Relaxed structures from a DFT study of Ru(acac)2(CO)2 adsorbed on Ru(0001)

They can include metastable forms and reference structures, such as a clean host or a free molecule. Learned potentials proposed many of the starting structures, and made any amorphous part.

A slab (C12H14O6Ru101), relaxed in rev-vdW-DF2 with the first 50 atoms held:
133
Lattice="13.5531 0 0 -6.7765 11.7373 0 0 0 27.5" pbc="T T F"
Ru 0 1.565 6
Ru 2.711 1.565 6
Ru 5.421 1.565 6
Ru 8.132 1.565 6
Ru 10.842 1.565 6
Ru -1.355 3.912 6
Ru 1.355 3.912 6
Ru 4.066 3.912 6
Ru 6.777 3.912 6
Ru 9.487 3.912 6
Ru -2.711 6.26 6
Ru 0 6.26 6
Ru 2.711 6.26 6
Ru 5.421 6.26 6
Ru 8.132 6.26 6
Ru -4.066 8.607 6
Ru -1.355 8.607 6
Ru 1.355 8.607 6
Ru 4.066 8.607 6
Ru 6.776 8.607 6
Ru -5.421 10.955 6
Ru -2.711 10.955 6
Ru 0 10.955 6
Ru 2.711 10.955 6
Ru 5.421 10.955 6
Ru 1.355 0.782 8.138
Ru 4.066 0.782 8.138
Ru 6.777 0.782 8.138
Ru 9.487 0.782 8.138
Ru 12.198 0.782 8.138
Ru 0 3.13 8.138
Ru 2.711 3.13 8.138
Ru 5.421 3.13 8.138
Ru 8.132 3.13 8.138
Ru 10.843 3.13 8.138
Ru -1.355 5.477 8.138
Ru 1.355 5.477 8.138
Ru 4.066 5.477 8.138
Ru 6.777 5.477 8.138
Ru 9.487 5.477 8.138
Ru -2.711 7.825 8.138
Ru 0 7.825 8.138
Ru 2.711 7.825 8.138
Ru 5.421 7.825 8.138
Ru 8.132 7.825 8.138
Ru -4.066 10.172 8.138
Ru -1.355 10.172 8.138
Ru 1.355 10.172 8.138
Ru 4.066 10.172 8.138
Ru 6.777 10.172 8.138
Ru 9.496 3.918 10.247
Ru 5.411 1.545 10.252
Ru -0.005 1.563 10.279
Ru 2.71 1.574 10.268
Ru 8.138 1.57 10.277
Ru 10.839 1.565 10.275
Ru -1.348 3.913 10.28
Ru 1.353 3.913 10.279
Ru 4.053 3.92 10.265
Ru 6.8 3.925 10.254
Ru -2.703 6.263 10.281
Ru 0.001 6.262 10.279
Ru 2.71 6.259 10.278
Ru 5.422 6.268 10.277
Ru 8.139 6.261 10.264
Ru -4.061 8.605 10.283
Ru -1.352 8.607 10.273
Ru 1.361 8.606 10.283
Ru 4.065 8.609 10.282
Ru 6.774 8.607 10.274
Ru -5.426 10.951 10.28
Ru -2.714 10.956 10.27
Ru 0.002 10.95 10.295
Ru 2.708 10.957 10.282
Ru 5.415 10.954 10.266
Ru 9.513 0.773 12.342
Ru 12.173 0.778 12.335
Ru -0.041 3.146 12.339
Ru 5.456 3.071 12.268
Ru 10.845 3.13 12.334
Ru -1.343 5.473 12.343
Ru 1.336 5.486 12.341
Ru 9.52 5.495 12.326
Ru -2.705 7.821 12.344
Ru 0.002 7.823 12.344
Ru 2.708 7.825 12.338
Ru 8.146 7.841 12.33
Ru 5.42 7.869 12.339
Ru -4.077 10.123 12.337
Ru -1.361 10.161 12.344
Ru 1.364 10.159 12.345
Ru 4.059 10.18 12.347
Ru 6.761 10.159 12.331
Ru 1.312 0.749 12.357
Ru 4.098 0.729 12.397
Ru 6.742 0.761 12.36
Ru 8.127 3.13 12.379
Ru 2.717 3.179 12.425
Ru 4.09 5.455 12.371
Ru 6.795 5.502 12.411
C 2.867 1.687 13.811
O 6.107 2.435 14.182
O 1.924 1.046 14.376
C 7.294 3.177 14.393
O 4.629 4.954 14.362
C 7.108 4.631 14.517
C 5.922 5.435 14.502
H 5.222 7.467 14.819
Ru 4.158 2.968 15.001
H 7.966 5.136 14.972
H 8.39 1.47 15.131
C 5.934 6.741 15.26
H 6.933 7.197 15.28
C 8.209 2.52 15.406
H 9.18 3.035 15.445
C 2.565 3.524 15.741
O 4.199 1.095 15.847
O 1.597 3.894 16.255
H 5.592 6.547 16.293
H 7.753 2.538 16.412
H -1.409 10.537 16.502
O 5.228 3.682 16.615
C 4.736 0.782 16.965
H -3.073 10.649 17.088
C -2.057 11.04 17.238
C 5.525 3.033 17.682
C 5.316 1.666 17.891
H -1.707 10.8 18.249
H 7.067 4.376 18.32
C 6.186 3.871 18.744
H 5.671 1.243 18.828
H 5.489 4.657 19.072
H 6.491 3.274 19.611

A slab (C12H14O6Ru101), relaxed in rev-vdW-DF2 with the first 50 atoms held:
133
Lattice="13.5531 0 0 -6.7765 11.7373 0 0 0 27.5" pbc="T T F"
Ru 0 1.565 6
Ru 2.711 1.565 6
Ru 5.421 1.565 6
Ru 8.132 1.565 6
Ru 10.842 1.565 6
Ru -1.355 3.912 6
Ru 1.355 3.912 6
Ru 4.066 3.912 6
Ru 6.777 3.912 6
Ru 9.487 3.912 6
Ru -2.711 6.26 6
Ru 0 6.26 6
Ru 2.711 6.26 6
Ru 5.421 6.26 6
Ru 8.132 6.26 6
Ru -4.066 8.607 6
Ru -1.355 8.607 6
Ru 1.355 8.607 6
Ru 4.066 8.607 6
Ru 6.776 8.607 6
Ru -5.421 10.955 6
Ru -2.711 10.955 6
Ru 0 10.955 6
Ru 2.711 10.955 6
Ru 5.421 10.955 6
Ru 1.355 0.782 8.138
Ru 4.066 0.782 8.138
Ru 6.777 0.782 8.138
Ru 9.487 0.782 8.138
Ru 12.198 0.782 8.138
Ru 0 3.13 8.138
Ru 2.711 3.13 8.138
Ru 5.421 3.13 8.138
Ru 8.132 3.13 8.138
Ru 10.843 3.13 8.138
Ru -1.355 5.477 8.138
Ru 1.355 5.477 8.138
Ru 4.066 5.477 8.138
Ru 6.777 5.477 8.138
Ru 9.487 5.477 8.138
Ru -2.711 7.825 8.138
Ru 0 7.825 8.138
Ru 2.711 7.825 8.138
Ru 5.421 7.825 8.138
Ru 8.132 7.825 8.138
Ru -4.066 10.172 8.138
Ru -1.355 10.172 8.138
Ru 1.355 10.172 8.138
Ru 4.066 10.172 8.138
Ru 6.777 10.172 8.138
Ru 0.002 1.561 10.295
Ru 2.71 1.562 10.286
Ru 5.424 1.571 10.287
Ru 8.135 1.561 10.281
Ru 10.843 1.567 10.278
Ru -1.349 3.906 10.269
Ru 1.352 3.907 10.274
Ru 4.06 3.908 10.27
Ru 6.768 3.911 10.285
Ru 9.489 3.918 10.277
Ru -2.72 6.265 10.278
Ru 0.005 6.261 10.27
Ru 2.707 6.257 10.273
Ru 5.426 6.258 10.284
Ru 8.133 6.27 10.273
Ru -4.058 8.604 10.258
Ru -1.354 8.603 10.274
Ru 1.351 8.602 10.271
Ru 4.06 8.604 10.274
Ru 6.775 8.595 10.265
Ru -5.419 10.951 10.263
Ru -2.703 10.953 10.275
Ru -0.004 10.951 10.27
Ru 2.711 10.953 10.268
Ru 5.407 10.961 10.267
Ru 6.801 0.774 12.332
Ru 9.456 0.781 12.332
Ru 5.412 3.139 12.333
Ru 8.138 3.109 12.331
Ru 0.004 3.182 12.336
Ru 2.709 3.173 12.337
Ru 10.828 3.162 12.33
Ru -1.348 5.469 12.339
Ru 1.357 5.475 12.341
Ru 4.042 5.467 12.338
Ru 9.528 5.462 12.329
Ru -2.666 7.798 12.334
Ru -0.005 7.819 12.341
Ru 2.708 7.82 12.337
Ru 5.353 7.818 12.324
Ru -4.035 10.131 12.332
Ru 4.011 10.147 12.321
Ru 6.712 10.145 12.298
Ru -1.315 10.15 12.325
Ru 1.353 10.171 12.34
Ru 1.369 0.794 12.396
Ru 4.115 0.804 12.368
Ru 12.161 0.802 12.433
Ru 6.775 5.445 12.372
Ru 8.134 7.867 12.497
H 11.403 0.946 14.129
C 7.619 7.047 14.139
H 4.596 0.499 14.323
O -4.161 10.223 14.427
O 6.541 10.303 14.369
C 6.688 11.65 14.425
C -4.308 11.567 14.514
C 1.216 0.516 14.57
O 7.212 5.978 14.571
C 12.266 0.664 14.895
C 3.692 0.538 15.016
H 1.239 1.51 15.024
Ru 7.923 8.88 15.206
H 3.497 1.586 15.271
H 12.524 1.622 15.364
H 11.68 0.024 15.574
H -2.699 11.726 15.893
O 6.224 8.054 15.985
C -4.397 7.822 16.055
H 3.545 8.19 16.081
O -3.605 7.192 16.62
O -5.596 10.281 16.735
C 5.479 8.624 16.856
C 4.127 7.979 16.995
H 4.24 6.888 17.054
C 5.81 9.744 17.64
C 7.009 10.464 17.581
H 3.575 8.351 17.866
H 0.725 0.767 18.007
H 5.079 10.056 18.384
C -6.289 11.581 18.558
H 13.185 0.023 19.218
H -5.407 11.336 19.169

A slab (C12H14O6Ru101), relaxed in rev-vdW-DF2 with the first 50 atoms held:
133
Lattice="13.5531 0 0 -6.7765 11.7373 0 0 0 27.5" pbc="T T F"
Ru 0 1.565 6
Ru 2.711 1.565 6
Ru 5.421 1.565 6
Ru 8.132 1.565 6
Ru 10.842 1.565 6
Ru -1.355 3.912 6
Ru 1.355 3.912 6
Ru 4.066 3.912 6
Ru 6.777 3.912 6
Ru 9.487 3.912 6
Ru -2.711 6.26 6
Ru 0 6.26 6
Ru 2.711 6.26 6
Ru 5.421 6.26 6
Ru 8.132 6.26 6
Ru -4.066 8.607 6
Ru -1.355 8.607 6
Ru 1.355 8.607 6
Ru 4.066 8.607 6
Ru 6.776 8.607 6
Ru -5.421 10.955 6
Ru -2.711 10.955 6
Ru 0 10.955 6
Ru 2.711 10.955 6
Ru 5.421 10.955 6
Ru 1.355 0.782 8.138
Ru 4.066 0.782 8.138
Ru 6.777 0.782 8.138
Ru 9.487 0.782 8.138
Ru 12.198 0.782 8.138
Ru 0 3.13 8.138
Ru 2.711 3.13 8.138
Ru 5.421 3.13 8.138
Ru 8.132 3.13 8.138
Ru 10.843 3.13 8.138
Ru -1.355 5.477 8.138
Ru 1.355 5.477 8.138
Ru 4.066 5.477 8.138
Ru 6.777 5.477 8.138
Ru 9.487 5.477 8.138
Ru -2.711 7.825 8.138
Ru 0 7.825 8.138
Ru 2.711 7.825 8.138
Ru 5.421 7.825 8.138
Ru 8.132 7.825 8.138
Ru -4.066 10.172 8.138
Ru -1.355 10.172 8.138
Ru 1.355 10.172 8.138
Ru 4.066 10.172 8.138
Ru 6.777 10.172 8.138
Ru 5.407 6.282 10.248
Ru 8.147 6.251 10.248
Ru 0 1.567 10.268
Ru 2.711 1.567 10.277
Ru 5.418 1.567 10.255
Ru 8.126 1.562 10.267
Ru 10.845 1.562 10.275
Ru -1.35 3.911 10.279
Ru 1.358 3.914 10.28
Ru 4.074 3.899 10.279
Ru 6.771 3.892 10.264
Ru 9.498 3.91 10.273
Ru -2.717 6.266 10.272
Ru -0.006 6.257 10.279
Ru 2.696 6.261 10.283
Ru -4.073 8.605 10.282
Ru -1.355 8.608 10.281
Ru 1.349 8.609 10.27
Ru 4.061 8.616 10.272
Ru 6.784 8.607 10.275
Ru -5.426 10.954 10.28
Ru -2.717 10.951 10.283
Ru -0.004 10.951 10.282
Ru 2.708 10.953 10.28
Ru 5.423 10.961 10.285
Ru 1.367 0.801 12.339
Ru 4.07 0.79 12.337
Ru 6.776 0.753 12.33
Ru 9.494 0.76 12.328
Ru 12.2 0.792 12.334
Ru 0.021 3.13 12.344
Ru 2.703 3.121 12.341
Ru 10.894 3.103 12.337
Ru -1.347 5.486 12.334
Ru 1.339 5.477 12.344
Ru 4.029 5.518 12.326
Ru 6.699 5.5 12.264
Ru -2.682 7.838 12.342
Ru -0.007 7.824 12.342
Ru 2.705 7.834 12.335
Ru 5.345 7.839 12.324
Ru -4.029 10.201 12.335
Ru -1.358 10.171 12.344
Ru 1.352 10.176 12.343
Ru 4.036 10.191 12.338
Ru 8.163 3.099 12.415
Ru 5.443 3.171 12.431
Ru 9.481 5.466 12.359
Ru 6.764 10.199 12.376
Ru 8.159 7.793 12.483
C 7.414 8.481 14.117
O 6.176 5.354 14.256
C 6.087 3.953 14.42
O 9.001 5.208 14.383
C 7.395 3.288 14.532
C 8.708 3.857 14.496
O 6.985 9.553 14.536
H 10.813 3.324 14.706
H 7.355 2.293 14.989
H 9.666 2.045 15.229
C 9.832 3.13 15.194
H 4.067 4.016 15.187
Ru 7.656 6.654 15.156
C 5.035 3.56 15.44
H 4.904 2.468 15.466
O 6.052 7.58 16.038
C 8.991 7.617 15.977
H 9.92 3.53 16.22
H 5.327 3.908 16.447
O -3.712 8.185 16.52
O 7.666 5.279 16.698
H 3.506 7.814 16.757
C 5.527 7.271 17.162
H 4.508 9.142 17.356
C 4.294 8.071 17.483
C 6.996 5.361 17.79
C 5.983 6.288 18.057
H 7.245 3.312 18.359
H 3.926 7.878 18.496
C 7.352 4.311 18.809
H 5.463 6.201 19.009
H 8.408 4.425 19.094
H 6.726 4.375 19.705

A slab (C12H14O6Ru101), relaxed in rev-vdW-DF2 with the first 50 atoms held:
133
Lattice="13.5531 0 0 -6.7765 11.7373 0 0 0 27.5" pbc="T T F"
Ru 0 1.565 6
Ru 2.711 1.565 6
Ru 5.421 1.565 6
Ru 8.132 1.565 6
Ru 10.842 1.565 6
Ru -1.355 3.912 6
Ru 1.355 3.912 6
Ru 4.066 3.912 6
Ru 6.777 3.912 6
Ru 9.487 3.912 6
Ru -2.711 6.26 6
Ru 0 6.26 6
Ru 2.711 6.26 6
Ru 5.421 6.26 6
Ru 8.132 6.26 6
Ru -4.066 8.607 6
Ru -1.355 8.607 6
Ru 1.355 8.607 6
Ru 4.066 8.607 6
Ru 6.776 8.607 6
Ru -5.421 10.955 6
Ru -2.711 10.955 6
Ru 0 10.955 6
Ru 2.711 10.955 6
Ru 5.421 10.955 6
Ru 1.355 0.782 8.138
Ru 4.066 0.782 8.138
Ru 6.777 0.782 8.138
Ru 9.487 0.782 8.138
Ru 12.198 0.782 8.138
Ru 0 3.13 8.138
Ru 2.711 3.13 8.138
Ru 5.421 3.13 8.138
Ru 8.132 3.13 8.138
Ru 10.843 3.13 8.138
Ru -1.355 5.477 8.138
Ru 1.355 5.477 8.138
Ru 4.066 5.477 8.138
Ru 6.777 5.477 8.138
Ru 9.487 5.477 8.138
Ru -2.711 7.825 8.138
Ru 0 7.825 8.138
Ru 2.711 7.825 8.138
Ru 5.421 7.825 8.138
Ru 8.132 7.825 8.138
Ru -4.066 10.172 8.138
Ru -1.355 10.172 8.138
Ru 1.355 10.172 8.138
Ru 4.066 10.172 8.138
Ru 6.777 10.172 8.138
Ru 0.001 1.556 10.279
Ru 2.703 1.564 10.278
Ru 5.423 1.568 10.281
Ru 8.135 1.564 10.268
Ru 10.845 1.572 10.274
Ru -1.359 3.917 10.269
Ru 1.357 3.922 10.269
Ru 4.065 3.908 10.282
Ru 6.779 3.917 10.268
Ru 9.492 3.914 10.271
Ru 5.424 6.248 10.273
Ru -2.709 6.259 10.274
Ru 0.005 6.263 10.274
Ru 2.711 6.263 10.288
Ru 8.136 6.26 10.274
Ru -4.069 8.612 10.284
Ru -1.35 8.606 10.269
Ru 1.36 8.607 10.295
Ru 4.068 8.609 10.263
Ru 6.782 8.609 10.268
Ru -2.706 10.948 10.286
Ru -5.429 10.95 10.271
Ru -0.005 10.952 10.285
Ru 2.703 10.964 10.269
Ru 5.425 10.964 10.256
Ru 1.347 0.822 12.332
Ru 4.083 0.798 12.331
Ru 6.766 0.81 12.331
Ru 9.486 0.84 12.321
Ru 12.201 0.835 12.333
Ru 0.004 3.142 12.338
Ru 2.692 3.108 12.33
Ru 5.44 3.11 12.332
Ru 8.133 3.129 12.34
Ru 10.851 3.13 12.34
Ru 6.82 5.449 12.325
Ru -1.355 5.478 12.341
Ru 1.31 5.457 12.335
Ru 9.492 5.478 12.34
Ru -2.692 7.81 12.34
Ru -0.043 7.8 12.338
Ru 5.467 7.792 12.323
Ru 8.166 7.77 12.326
Ru -1.365 10.16 12.333
Ru 4.078 10.233 12.304
Ru 4.068 5.423 12.381
Ru 2.703 7.809 12.404
Ru -4.034 10.185 12.371
Ru 1.32 10.199 12.409
Ru 6.747 10.144 12.495
C -5.859 10.181 14.142
H 1.002 10.821 14.176
H 4.45 4.993 14.265
O 5.329 7.709 14.423
C 2.838 9.45 14.445
O 3.955 10.212 14.372
C 4.072 7.21 14.496
C 2.894 8.017 14.584
O -4.739 10.395 14.588
C 1.615 10.164 14.926
C 4.014 5.792 14.97
H 2.02 7.544 15.037
H 3.001 5.478 15.245
Ru 5.871 9.602 15.189
H 0.884 9.486 15.38
H 1.922 10.957 15.63
H 11.725 2.265 15.726
H 4.707 5.679 15.823
O 6.046 11.55 15.752
C 7.22 8.883 16.197
C 12.06 0.364 16.621
C 12.167 1.863 16.654
H -0.328 2.161 16.654
O 4.58 9.166 16.749
O 7.999 8.375 16.887
H 11.65 2.301 17.515
C 4.121 10.068 17.544
C 4.391 11.441 17.49
H 2.39 8.944 18.122
H 10.646 0.33 18.211
C 3.19 9.531 18.599
H 2.745 10.327 19.206
H 3.744 8.843 19.256
